Relaxed structures from a DFT study of Zr on W's site at the 1/2⟨111⟩ screw dislocation in W (Im-3m)

They can include metastable forms and reference structures, such as a clean host or a free molecule. Learned potentials proposed many of the starting structures, and made any amorphous part.

The defect in the dipole's cell (W692Zr), relaxed in PBEsol with the first 510 atoms held:
693
Lattice="27.0911 -24.573 1.3645 27.0911 24.573 -1.3645 0 0 8.1959" pbc="T T T"
W 27.739 21.22 -1.048
W 14.846 12.286 -0.56
W 38.057 12.286 -0.622
W 18.725 10.058 -0.394
W 34.188 10.056 -0.444
W 18.725 14.513 -0.394
W 34.188 14.516 -0.444
W 18.73 5.598 -0.292
W 22.596 7.825 -0.271
W 30.321 7.82 -0.297
W 26.46 10.053 -0.285
W 22.595 12.285 -0.315
W 30.324 12.285 -0.341
W 26.46 14.517 -0.285
W 22.596 16.746 -0.27
W 30.321 16.75 -0.297
W 30.312 3.35 -0.165
W 26.457 5.587 -0.202
W 26.457 18.983 -0.201
W 30.312 21.222 -0.164
W 18.73 1.13 -0.056
W 9.648 3.382 -0.082
W 22.593 3.359 -0.137
W 44.512 5.593 -0.102
W 26.447 1.117 -0.048
W 26.448 23.455 -0.047
W 40.648 3.377 0.072
W 9.663 7.834 0.073
W 18.719 -3.354 0.215
W 34.16 -3.37 0.227
W 14.889 -1.138 0.218
W 38.027 -1.144 0.23
W 40.638 7.83 0.151
W 47.11 -3.366 0.29
W 13.558 5.616 0.33
W 13.552 10.061 0.293
W 4.501 -1.111 0.377
W 43.255 -1.134 0.372
W 50.966 -1.122 0.412
W 36.764 5.599 0.416
W 36.767 10.057 0.356
W 36.767 14.515 0.355
W 14.84 -5.6 0.491
W 8.349 1.134 0.536
W 47.103 1.11 0.531
W 17.436 7.83 0.506
W 32.897 7.823 0.546
W 17.432 12.285 0.46
W 32.9 12.285 0.502
W 32.897 16.749 0.546
W 38.052 -10.062 0.614
W 38.046 -5.617 0.577
W 21.306 10.056 0.584
W 29.036 10.053 0.603
W 25.172 12.285 0.616
W 21.306 14.514 0.584
W 29.035 14.518 0.603
W 13.577 1.143 0.677
W 36.715 1.137 0.689
W 17.444 3.369 0.681
W 32.885 3.353 0.693
W 21.307 5.595 0.679
W 29.031 5.586 0.688
W 25.172 7.822 0.658
W 25.172 16.748 0.659
W 21.307 18.976 0.68
W 29.031 18.985 0.689
W 10.966 -7.831 0.756
W 41.941 -7.835 0.835
W 10.956 -3.378 0.835
W 25.167 3.355 0.781
W 43.236 3.365 0.773
W 25.166 21.217 0.783
W 21.302 1.125 0.865
W 29.02 1.113 0.852
W 8.365 5.604 0.854
W 43.219 7.826 0.924
W 7.092 -5.594 1.009
W 41.956 -3.383 0.989
W 17.446 -1.116 1.026
W 25.157 -1.118 0.955
W 32.874 -1.131 0.963
W 45.821 -5.601 1.074
W 39.346 1.143 1.141
W 12.257 3.415 1.137
W 39.347 5.603 1.138
W 12.257 7.837 1.137
W 39.348 10.059 1.138
W 49.684 -3.36 1.23
W 7.067 -1.116 1.246
W 17.422 -5.593 1.263
W 36.739 -3.383 1.285
W 45.821 -1.131 1.311
W 16.141 10.059 1.327
W 35.477 12.286 1.317
W 16.141 14.512 1.328
W 36.754 -7.834 1.438
W 13.556 -3.378 1.437
W 3.211 1.126 1.408
W 49.675 1.114 1.422
W 16.149 5.603 1.419
W 35.477 7.826 1.351
W 35.476 16.746 1.351
W 13.547 -12.287 1.528
W 13.547 -7.831 1.515
W 35.459 3.365 1.501
W 20.017 7.828 1.501
W 23.884 10.054 1.53
W 31.611 10.053 1.461
W 20.015 12.285 1.454
W 27.748 12.285 1.518
W 23.884 14.516 1.531
W 31.611 14.518 1.461
W 20.017 16.743 1.502
W 10.935 1.141 1.594
W 41.98 1.137 1.584
W 7.069 3.37 1.591
W 45.81 3.354 1.582
W 23.882 5.591 1.617
W 31.605 5.588 1.551
W 27.747 7.82 1.56
W 27.747 16.75 1.561
W 23.882 18.98 1.618
W 31.605 18.983 1.552
W 40.643 -10.062 1.658
W 40.648 -5.617 1.696
W 16.163 1.133 1.737
W 31.592 1.111 1.744
W 20.019 3.365 1.655
W 27.739 3.351 1.683
W 27.739 21.22 1.684
W 9.673 -5.6 1.781
W 23.876 1.121 1.778
W 27.728 -23.452 1.859
W 44.527 -7.831 1.871
W 20.012 -1.111 1.896
W 27.729 -1.121 1.861
W 35.441 -1.134 1.903
W 10.956 5.617 1.943
W 41.931 5.599 1.859
W 41.928 10.058 1.919
W 44.535 -3.37 2.048
W 40.669 -1.142 2.046
W 5.793 -3.355 2.058
W 16.145 -3.365 2.138
W 9.624 -1.138 2.056
W 38.057 7.83 2.124
W 38.057 12.286 2.11
W 35.455 -5.603 2.22
W 1.929 -1.114 2.218
W 48.393 -1.127 2.232
W 38.048 3.378 2.202
W 14.85 7.834 2.201
W 14.846 12.286 2.172
W 16.128 -7.826 2.288
W 5.783 1.13 2.329
W 52.247 1.117 2.321
W 18.725 10.058 2.338
W 34.188 10.056 2.288
W 18.725 14.513 2.338
W 34.188 14.516 2.288
W 44.537 1.116 2.394
W 14.865 3.382 2.354
W 18.73 5.598 2.44
W 34.182 5.592 2.377
W 30.321 7.82 2.435
W 26.46 10.053 2.447
W 22.595 12.285 2.417
W 30.324 12.285 2.391
W 26.46 14.517 2.447
W 30.321 16.75 2.435
W 39.348 -12.287 2.501
W 12.256 -10.059 2.502
W 39.347 -7.838 2.502
W 12.257 -5.603 2.502
W 39.347 -3.416 2.502
W 12.258 -1.144 2.499
W 26.457 5.587 2.53
W 22.596 7.825 2.461
W 22.596 16.746 2.462
W 26.457 18.983 2.531
W 34.158 1.115 2.613
W 9.648 3.382 2.65
W 22.593 3.359 2.595
W 30.312 3.35 2.567
W 44.512 5.593 2.63
W 30.312 21.222 2.568
W 18.73 1.13 2.676
W 26.447 1.117 2.684
W 26.448 23.455 2.685
W 43.239 -5.604 2.786
W 22.584 -1.114 2.787
W 30.302 -1.126 2.774
W 40.648 3.377 2.804
W 9.663 7.834 2.805
W 8.368 -3.366 2.867
W 18.719 -3.354 2.947
W 40.638 7.83 2.883
W 34.16 -3.37 2.959
W 47.11 -3.366 3.022
W 14.889 -1.138 2.95
W 38.027 -1.144 2.962
W 13.552 10.061 3.025
W 4.501 -1.111 3.109
W 43.255 -1.134 3.104
W 50.966 -1.122 3.144
W 13.558 5.616 3.062
W 36.764 5.599 3.148
W 36.767 10.057 3.088
W 36.767 14.515 3.087
W 14.84 -5.6 3.223
W 17.436 7.83 3.238
W 17.432 12.285 3.192
W 32.9 12.285 3.234
W 38.052 -14.512 3.345
W 14.837 -10.058 3.283
W 38.052 -10.062 3.346
W 38.046 -5.617 3.309
W 8.349 1.134 3.268
W 47.103 1.11 3.263
W 32.897 7.823 3.278
W 21.306 10.056 3.316
W 29.036 10.053 3.335
W 25.172 12.285 3.348
W 21.306 14.514 3.316
W 29.035 14.518 3.335
W 32.897 16.749 3.278
W 13.577 1.143 3.409
W 36.715 1.138 3.421
W 17.444 3.369 3.413
W 32.885 3.353 3.425
W 21.307 5.595 3.411
W 29.031 5.586 3.42
W 25.172 7.822 3.39
W 25.172 16.748 3.391
W 21.307 18.976 3.412
W 29.031 18.985 3.421
W 10.966 -7.831 3.488
W 25.167 3.355 3.513
W 43.236 3.365 3.505
W 25.166 21.217 3.515
W 41.941 -7.835 3.567
W 10.956 -3.378 3.567
W 21.302 1.125 3.597
W 29.02 1.113 3.584
W 8.365 5.604 3.586
W 7.092 -5.594 3.741
W 41.956 -3.383 3.721
W 25.157 -1.118 3.687
W 32.874 -1.131 3.695
W 43.219 7.826 3.656
W 45.821 -5.601 3.806
W 17.446 -1.116 3.758
W 39.346 1.143 3.873
W 12.257 3.415 3.869
W 39.347 5.603 3.87
W 12.257 7.837 3.869
W 39.348 10.059 3.87
W 17.422 -5.593 3.995
W 36.739 -3.383 4.017
W 49.684 -3.36 3.962
W 7.067 -1.116 3.978
W 45.821 -1.131 4.042
W 35.477 12.286 4.049
W 3.211 1.126 4.14
W 35.477 7.826 4.083
W 16.141 10.059 4.059
W 16.141 14.512 4.06
W 35.476 16.746 4.083
W 13.547 -7.831 4.247
W 36.754 -7.834 4.17
W 13.556 -3.378 4.169
W 49.675 1.114 4.154
W 35.459 3.365 4.233
W 16.149 5.603 4.151
W 20.017 7.828 4.233
W 31.611 10.053 4.193
W 20.015 12.285 4.186
W 31.611 14.518 4.193
W 20.017 16.743 4.234
W 13.547 -12.287 4.26
W 10.935 1.141 4.326
W 41.98 1.137 4.316
W 7.069 3.37 4.323
W 45.811 3.354 4.314
W 23.882 5.591 4.349
W 31.605 5.588 4.283
W 27.747 7.82 4.292
W 23.884 10.054 4.262
W 27.748 12.285 4.25
W 23.884 14.516 4.263
W 27.747 16.75 4.293
W 31.605 18.983 4.283
W 40.643 -10.062 4.39
W 40.648 -5.617 4.428
W 20.019 3.365 4.387
W 27.739 3.351 4.415
W 23.882 18.98 4.35
W 27.739 21.22 4.416
W 9.673 -5.6 4.513
W 16.163 1.133 4.469
W 23.876 1.121 4.51
W 31.592 1.111 4.475
W 27.728 -23.452 4.591
W 44.527 -7.831 4.603
W 20.012 -1.111 4.628
W 27.729 -1.121 4.593
W 35.441 -1.134 4.635
W 41.931 5.599 4.591
W 10.956 5.617 4.675
W 41.928 10.058 4.651
W 5.793 -3.355 4.79
W 44.535 -3.37 4.78
W 9.624 -1.138 4.788
W 40.669 -1.142 4.778
W 38.057 12.286 4.842
W 16.145 -3.365 4.87
W 38.048 3.378 4.934
W 14.85 7.834 4.933
W 38.057 7.83 4.856
W 14.846 12.286 4.904
W 16.128 -7.827 5.02
W 35.455 -5.603 4.952
W 1.929 -1.114 4.95
W 48.393 -1.127 4.964
W 34.188 10.056 5.02
W 34.188 14.516 5.02
W 5.783 1.13 5.061
W 44.537 1.116 5.126
W 52.247 1.117 5.053
W 14.865 3.382 5.086
W 34.182 5.592 5.109
W 18.725 10.058 5.07
W 22.595 12.285 5.149
W 30.324 12.285 5.123
W 18.725 14.513 5.07
W 39.348 -12.287 5.233
W 12.256 -10.059 5.234
W 39.347 -7.838 5.234
W 12.257 -5.603 5.234
W 39.347 -3.416 5.234
W 12.258 -1.144 5.231
W 18.73 5.598 5.172
W 22.596 7.825 5.193
W 30.321 7.82 5.167
W 26.46 10.053 5.179
W 26.46 14.517 5.179
W 22.596 16.746 5.194
W 30.321 16.75 5.167
W 34.158 1.115 5.345
W 22.593 3.359 5.327
W 30.312 3.35 5.299
W 26.457 5.587 5.262
W 26.457 18.983 5.263
W 30.312 21.222 5.3
W 18.73 1.13 5.408
W 26.447 1.117 5.416
W 9.648 3.382 5.382
W 44.512 5.593 5.362
W 26.448 23.455 5.417
W 43.239 -5.604 5.518
W 22.584 -1.114 5.519
W 30.302 -1.126 5.506
W 40.648 3.377 5.536
W 9.663 7.834 5.537
W 8.368 -3.366 5.599
W 40.638 7.83 5.615
W 18.719 -3.354 5.679
W 34.16 -3.37 5.691
W 14.889 -1.138 5.682
W 38.027 -1.144 5.694
W 47.11 -3.366 5.754
W 4.501 -1.111 5.841
W 43.255 -1.134 5.836
W 13.558 5.616 5.794
W 13.552 10.061 5.757
W 36.767 10.057 5.819
W 36.767 14.515 5.819
W 50.966 -1.122 5.876
W 36.764 5.599 5.88
W 17.432 12.285 5.924
W 14.837 -10.058 6.015
W 14.84 -5.6 5.955
W 38.046 -5.617 6.041
W 8.349 1.134 6
W 47.103 1.11 5.995
W 17.436 7.83 5.97
W 32.897 7.823 6.01
W 21.306 10.056 6.048
W 32.9 12.285 5.966
W 21.306 14.514 6.048
W 32.897 16.749 6.01
W 38.052 -14.512 6.077
W 38.052 -10.062 6.078
W 13.577 1.143 6.141
W 17.444 3.369 6.145
W 21.307 5.595 6.143
W 25.172 7.822 6.122
W 29.036 10.053 6.067
W 25.172 12.285 6.08
W 29.035 14.518 6.067
W 25.172 16.748 6.123
W 21.307 18.976 6.144
W 10.966 -7.831 6.22
W 36.715 1.138 6.153
W 25.167 3.355 6.245
W 32.885 3.353 6.157
W 43.236 3.365 6.237
W 29.031 5.586 6.152
W 29.031 18.985 6.153
W 25.166 21.217 6.247
W 41.941 -7.835 6.299
W 10.956 -3.378 6.299
W 21.302 1.125 6.329
W 29.02 1.113 6.316
W 8.365 5.604 6.318
W 25.157 -1.118 6.419
W 32.874 -1.131 6.427
W 43.219 7.826 6.388
W 7.092 -5.594 6.473
W 45.821 -5.601 6.538
W 41.956 -3.383 6.453
W 17.446 -1.116 6.49
W 39.346 1.143 6.604
W 12.257 3.415 6.601
W 39.347 5.603 6.602
W 12.257 7.837 6.601
W 39.348 10.059 6.602
W 17.422 -5.593 6.727
W 36.739 -3.383 6.749
W 49.684 -3.36 6.693
W 7.067 -1.116 6.71
W 45.821 -1.131 6.774
W 35.477 7.826 6.815
W 16.141 10.059 6.791
W 35.477 12.286 6.781
W 16.141 14.512 6.792
W 35.476 16.746 6.815
W 36.754 -7.834 6.902
W 13.556 -3.378 6.901
W 3.211 1.126 6.872
W 49.675 1.114 6.886
W 16.149 5.603 6.883
W 31.611 10.053 6.925
W 20.015 12.285 6.918
W 31.611 14.518 6.926
W 13.547 -12.287 6.992
W 13.547 -7.831 6.979
W 41.98 1.137 7.048
W 35.459 3.365 6.965
W 45.81 3.354 7.046
W 31.605 5.588 7.015
W 20.017 7.828 6.965
W 27.747 7.82 7.024
W 23.884 10.054 6.994
W 27.748 12.285 6.982
W 23.884 14.516 6.995
W 20.017 16.743 6.966
W 27.747 16.75 7.025
W 31.605 18.983 7.016
W 40.643 -10.062 7.122
W 10.935 1.141 7.058
W 7.069 3.37 7.055
W 20.019 3.365 7.119
W 27.739 3.351 7.147
W 23.882 5.591 7.081
W 23.882 18.98 7.082
W 9.673 -5.6 7.245
W 40.648 -5.617 7.16
W 16.163 1.133 7.201
W 23.876 1.121 7.242
W 31.592 1.111 7.208
W 27.728 -23.452 7.323
W 44.527 -7.831 7.335
W 27.729 -1.121 7.325
W 41.931 5.599 7.323
W 20.012 -1.111 7.36
W 35.441 -1.134 7.367
W 10.956 5.617 7.407
W 41.928 10.058 7.383
W 5.793 -3.355 7.522
W 44.535 -3.37 7.512
W 9.624 -1.138 7.52
W 40.669 -1.142 7.51
W 16.145 -3.365 7.602
W 38.057 7.83 7.588
W 35.455 -5.603 7.684
W 1.929 -1.114 7.682
W 48.393 -1.127 7.696
W 38.048 3.378 7.666
W 14.85 7.834 7.665
W 16.128 -7.827 7.752
W 5.783 1.13 7.793
W 52.247 1.117 7.785
W 14.865 3.382 7.819
W 34.182 5.592 7.841
W 44.537 1.116 7.858
W 39.348 -12.287 7.966
W 12.256 -10.059 7.966
W 39.347 -7.838 7.966
W 12.257 -5.603 7.966
W 39.347 -3.416 7.966
W 12.258 -1.144 7.963
W 34.158 1.115 8.077
W 43.239 -5.604 8.25
W 30.302 -1.126 8.238
W 8.368 -3.366 8.331
W 22.584 -1.114 8.251
W 14.837 -10.058 8.748
W 38.052 -14.512 8.809
W 4.495 3.363 0.618
W 47.089 5.587 0.723
W 29.012 -3.358 1.045
W 25.146 -18.988 1.106
W 25.146 -5.583 1.107
W 21.291 -3.35 1.072
W 32.875 -18.974 1.199
W 21.28 -16.755 1.203
W 29.01 -16.748 1.18
W 25.137 -14.529 1.183
W 29.024 -12.286 1.214
W 25.137 -10.042 1.183
W 21.28 -7.818 1.203
W 29.01 -7.824 1.181
W 32.875 -5.598 1.2
W 32.884 -14.515 1.3
W 21.277 -12.286 1.25
W 32.884 -10.058 1.3
W 17.414 -14.517 1.351
W 17.414 -10.056 1.351
W 36.76 -12.287 1.468
W 23.865 -21.222 1.955
W 27.722 -18.984 2.021
W 27.723 -5.589 2.022
W 23.865 -3.35 1.955
W 31.586 -3.363 1.984
W 23.853 -16.759 2.073
W 31.59 -16.746 2.138
W 27.738 -14.549 2.095
W 23.818 -12.286 2.109
W 27.738 -10.023 2.095
W 23.853 -7.813 2.074
W 31.59 -7.826 2.139
W 19.998 -5.587 2.088
W 19.99 -14.519 2.178
W 31.6 -12.286 2.181
W 19.99 -10.053 2.178
W 35.466 -14.513 2.311
W 16.125 -12.286 2.322
W 35.466 -10.06 2.312
W 48.382 3.349 2.438
W 26.438 -21.219 2.856
W 26.438 -3.354 2.858
W 22.572 -18.988 2.95
W 30.298 -18.978 2.959
W 26.433 -16.759 2.979
W 22.559 -14.524 3.036
Zr 26.432 -12.286 3.023
W 22.56 -10.048 3.036
W 26.433 -7.813 2.98
W 22.572 -5.585 2.951
W 30.298 -5.594 2.96
W 18.705 -16.751 3.093
W 34.17 -16.743 3.133
W 30.307 -14.52 3.055
W 18.702 -12.286 3.137
W 30.307 -10.052 3.055
W 18.706 -7.822 3.093
W 34.17 -7.83 3.134
W 34.174 -12.286 3.179
W 4.495 3.364 3.35
W 47.089 5.588 3.454
W 29.012 -21.215 3.774
W 25.147 -18.987 3.839
W 25.147 -5.585 3.84
W 29.012 -3.358 3.776
W 21.291 -3.349 3.803
W 32.875 -18.974 3.93
W 21.281 -16.753 3.935
W 29.014 -16.755 3.913
W 25.125 -14.55 3.935
W 25.125 -10.022 3.935
W 21.281 -7.819 3.936
W 29.014 -7.817 3.914
W 32.875 -5.598 3.931
W 32.882 -14.515 4.032
W 21.271 -12.286 3.985
W 29.046 -12.286 3.969
W 32.882 -10.058 4.032
W 17.414 -14.517 4.083
W 17.414 -10.056 4.083
W 36.761 -12.287 4.199
W 23.865 -21.223 4.686
W 23.865 -3.35 4.687
W 31.586 -3.364 4.716
W 27.723 -18.985 4.754
W 23.856 -16.753 4.807
W 27.727 -14.528 4.849
W 27.727 -10.043 4.849
W 23.857 -7.819 4.808
W 19.998 -5.587 4.819
W 27.723 -5.587 4.755
W 31.59 -16.747 4.87
W 19.988 -14.519 4.91
W 23.841 -12.286 4.861
W 31.591 -12.286 4.914
W 19.989 -10.053 4.911
W 31.591 -7.825 4.871
W 35.466 -14.513 5.043
W 35.466 -10.06 5.043
W 16.125 -12.286 5.054
W 48.382 3.349 5.17
W 26.437 -21.219 5.588
W 26.438 -3.354 5.59
W 22.571 -18.991 5.681
W 30.299 -18.98 5.692
W 26.435 -16.759 5.715
W 26.435 -7.813 5.715
W 22.571 -5.582 5.682
W 30.299 -5.592 5.693
W 18.706 -16.751 5.825
W 22.559 -14.521 5.771
W 30.306 -14.522 5.79
W 26.431 -12.286 5.793
W 22.559 -10.051 5.771
W 30.306 -10.05 5.791
W 18.706 -7.823 5.825
W 34.17 -16.743 5.865
W 18.7 -12.286 5.87
W 34.178 -12.286 5.91
W 34.17 -7.83 5.866
W 4.495 3.364 6.082
W 47.088 5.587 6.187
W 29.012 -21.216 6.506
W 29.012 -3.357 6.508
W 21.291 -3.35 6.535
W 25.146 -18.988 6.569
W 29.013 -16.753 6.645
W 29.013 -7.819 6.646
W 25.146 -5.584 6.57
W 32.876 -18.975 6.662
W 21.281 -16.754 6.666
W 25.137 -14.528 6.656
W 21.272 -12.286 6.716
W 29.022 -12.286 6.688
W 25.137 -10.044 6.656
W 21.281 -7.818 6.666
W 32.876 -5.597 6.663
W 17.413 -14.517 6.815
W 32.883 -14.514 6.763
W 17.414 -10.056 6.814
W 32.883 -10.058 6.763
W 36.76 -12.287 6.931
W 23.865 -21.223 7.419
W 31.586 -3.364 7.448
W 23.865 -3.349 7.42
W 27.723 -18.984 7.487
W 23.854 -16.758 7.538
W 23.854 -7.814 7.539
W 27.724 -5.588 7.488
W 31.589 -16.747 7.603
W 19.989 -14.519 7.643
W 27.726 -14.527 7.57
W 23.843 -12.286 7.584
W 31.598 -12.286 7.646
W 19.989 -10.053 7.644
W 27.726 -10.044 7.571
W 31.59 -7.825 7.604
W 19.997 -5.587 7.552
W 35.466 -14.514 7.775
W 16.125 -12.286 7.786
W 35.467 -10.06 7.776
W 48.382 3.35 7.902
W 26.438 -21.219 8.32
W 26.438 -3.354 8.321
W 22.571 -18.989 8.413
W 30.3 -18.981 8.424
W 26.43 -16.759 8.44
W 26.431 -12.286 8.448
W 26.43 -7.813 8.44
W 22.571 -5.583 8.414
W 30.3 -5.591 8.424
W 22.561 -14.525 8.496
W 30.308 -14.518 8.515
W 30.308 -10.054 8.516
W 22.561 -10.046 8.496
W 18.706 -16.75 8.557
W 34.17 -16.743 8.597
W 18.699 -12.286 8.602
W 34.177 -12.286 8.642
W 18.706 -7.823 8.557
W 34.17 -7.83 8.597
W 29.012 -21.215 9.239

The defect in the perfect supercell (W215Zr), relaxed in PBEsol with the first 36 atoms held:
216
Lattice="20.6059 0 -0.9107 11.5908 20.0759 0 0 0 8.1959" pbc="T T T"
W 7.727 8.923 0
W 11.591 11.153 0
W 23.182 13.384 0
W 19.318 15.615 0
W 10.303 8.923 0.911
W 6.439 11.153 0.911
W 18.03 13.384 0.911
W 21.894 15.615 0.911
W 9.015 6.692 1.821
W 9.015 11.153 1.821
W 20.606 13.384 1.821
W 20.606 17.845 1.821
W 7.727 8.923 2.732
W 11.591 11.153 2.732
W 23.182 13.384 2.732
W 19.318 15.615 2.732
W 10.303 8.923 3.643
W 6.439 11.153 3.643
W 18.03 13.384 3.643
W 21.894 15.615 3.643
W 9.015 6.692 4.553
W 9.015 11.153 4.553
W 20.606 13.384 4.553
W 20.606 17.845 4.553
W 7.727 8.923 5.464
W 11.591 11.153 5.464
W 23.182 13.384 5.464
W 19.318 15.615 5.464
W 10.303 8.923 6.375
W 6.439 11.153 6.375
W 18.03 13.384 6.375
W 21.894 15.615 6.375
W 9.015 6.692 7.285
W 9.015 11.153 7.285
W 20.606 13.384 7.285
W 20.606 17.845 7.285
W 7.728 -0.001 0
W 3.873 2.231 -0.005
W 11.59 2.231 -0.001
Zr 19.318 2.232 0
W 7.728 4.462 0
W 15.445 4.467 0
W 3.866 6.694 0
W 11.589 6.693 0
W 19.318 6.701 0
W 15.454 8.925 0
W 23.183 8.924 0
W 19.318 11.155 0
W 7.726 13.382 0
W 15.455 13.383 0
W 11.591 15.612 0.001
W 27.044 15.613 0
W 15.457 17.843 0.001
W 23.18 17.845 0
W 27.036 20.072 0
W 10.302 0 0.91
W 6.441 2.231 0.911
W 14.157 2.231 0.916
W 2.585 4.466 0.91
W 10.302 4.462 0.91
W 18.011 4.494 0.923
W 6.441 6.693 0.911
W 14.164 6.694 0.91
W 21.898 6.7 0.915
W 18.03 8.926 0.91
W 14.166 11.155 0.91
W 21.895 11.155 0.911
W 10.303 13.383 0.911
W 25.757 13.383 0.91
W 14.167 15.613 0.911
W 10.303 17.836 0.911
W 18.032 17.844 0.911
W 25.755 17.843 0.91
W 29.602 20.045 0.923
W 14.176 20.071 0.91
W 5.154 -0.001 1.821
W 12.875 -0.001 1.822
W 1.325 2.231 1.833
W 9.016 2.231 1.821
W 16.728 2.231 1.83
W 5.154 4.463 1.82
W 12.874 4.463 1.822
W 20.613 4.473 1.83
W 16.741 6.693 1.819
W 5.152 8.924 1.821
W 12.877 8.924 1.821
W 20.607 8.927 1.822
W 16.742 11.155 1.821
W 24.47 11.154 1.821
W 12.879 13.383 1.821
W 9.014 15.612 1.821
W 16.744 15.613 1.821
W 24.469 15.614 1.821
W 12.884 17.837 1.826
W 28.332 17.844 1.819
W 7.729 0 2.732
W 3.865 2.231 2.729
W 11.587 2.231 2.733
W 7.729 4.462 2.731
W 15.444 4.464 2.735
W 3.866 6.695 2.733
W 11.589 6.693 2.732
W 19.321 6.702 2.735
W 15.452 8.927 2.731
W 23.184 8.926 2.733
W 19.319 11.155 2.732
W 7.727 13.382 2.731
W 15.454 13.384 2.732
W 11.592 15.611 2.733
W 27.043 15.61 2.732
W 15.458 17.842 2.733
W 23.18 17.844 2.732
W 11.598 20.065 2.741
W 27.036 20.074 2.736
W 19.317 2.231 2.771
W 10.301 -0.001 3.643
W 6.444 2.231 3.642
W 14.159 2.231 3.647
W 2.583 4.468 3.645
W 10.301 4.462 3.643
W 18.024 4.472 3.643
W 6.441 6.693 3.643
W 14.164 6.695 3.641
W 21.898 6.699 3.646
W 18.029 8.926 3.641
W 14.166 11.155 3.643
W 21.895 11.156 3.642
W 10.303 13.383 3.643
W 25.757 13.383 3.642
W 14.168 15.612 3.644
W 10.305 17.836 3.647
W 18.032 17.845 3.643
W 25.755 17.842 3.641
W 14.174 20.069 3.646
W 29.615 20.067 3.644
W 16.738 6.698 4.549
W 28.329 17.839 4.55
W 5.155 0 4.551
W 12.875 0 4.555
W 1.3 2.231 4.554
W 9.015 2.231 4.553
W 16.73 2.231 4.552
W 5.155 4.462 4.551
W 12.875 4.462 4.555
W 20.613 4.471 4.551
W 5.153 8.925 4.553
W 12.877 8.925 4.554
W 20.608 8.926 4.555
W 16.742 11.155 4.553
W 24.47 11.154 4.554
W 12.879 13.382 4.553
W 9.013 15.612 4.551
W 16.744 15.613 4.553
W 24.468 15.613 4.553
W 12.883 17.84 4.558
W 19.319 2.232 5.425
W 7.729 -0.001 5.464
W 3.871 2.231 5.46
W 11.586 2.231 5.465
W 7.729 4.462 5.464
W 15.448 4.468 5.461
W 3.866 6.695 5.466
W 11.589 6.693 5.464
W 19.317 6.702 5.46
W 15.452 8.926 5.463
W 23.184 8.927 5.464
W 19.318 11.155 5.463
W 7.726 13.381 5.464
W 15.455 13.383 5.464
W 11.592 15.612 5.466
W 27.043 15.612 5.463
W 15.457 17.843 5.466
W 23.18 17.845 5.464
W 11.597 20.066 5.463
W 27.038 20.069 5.461
W 10.302 0 6.375
W 6.444 2.231 6.374
W 14.165 2.231 6.377
W 2.586 4.464 6.371
W 10.302 4.462 6.375
W 18.023 4.474 6.365
W 6.441 6.693 6.374
W 14.163 6.695 6.373
W 21.895 6.694 6.377
W 18.029 8.926 6.373
W 14.167 11.153 6.375
W 21.894 11.155 6.375
W 10.303 13.383 6.375
W 25.757 13.383 6.375
W 14.169 15.611 6.376
W 10.3 17.836 6.372
W 18.032 17.844 6.374
W 25.755 17.842 6.374
W 14.177 20.074 6.371
W 29.614 20.065 6.366
W 5.156 -0.001 7.284
W 12.876 -0.001 7.286
W 1.302 2.231 7.276
W 9.014 2.231 7.286
W 16.706 2.231 7.273
W 5.156 4.462 7.284
W 12.876 4.463 7.286
W 20.625 4.494 7.272
W 16.737 6.7 7.281
W 5.153 8.924 7.286
W 12.878 8.924 7.285
W 20.607 8.925 7.286
W 16.742 11.155 7.285
W 24.47 11.155 7.286
W 12.879 13.383 7.286
W 9.014 15.611 7.285
W 16.744 15.613 7.286
W 24.469 15.613 7.285
W 12.88 17.844 7.288
W 28.329 17.838 7.281
W 11.61 20.045 8.183
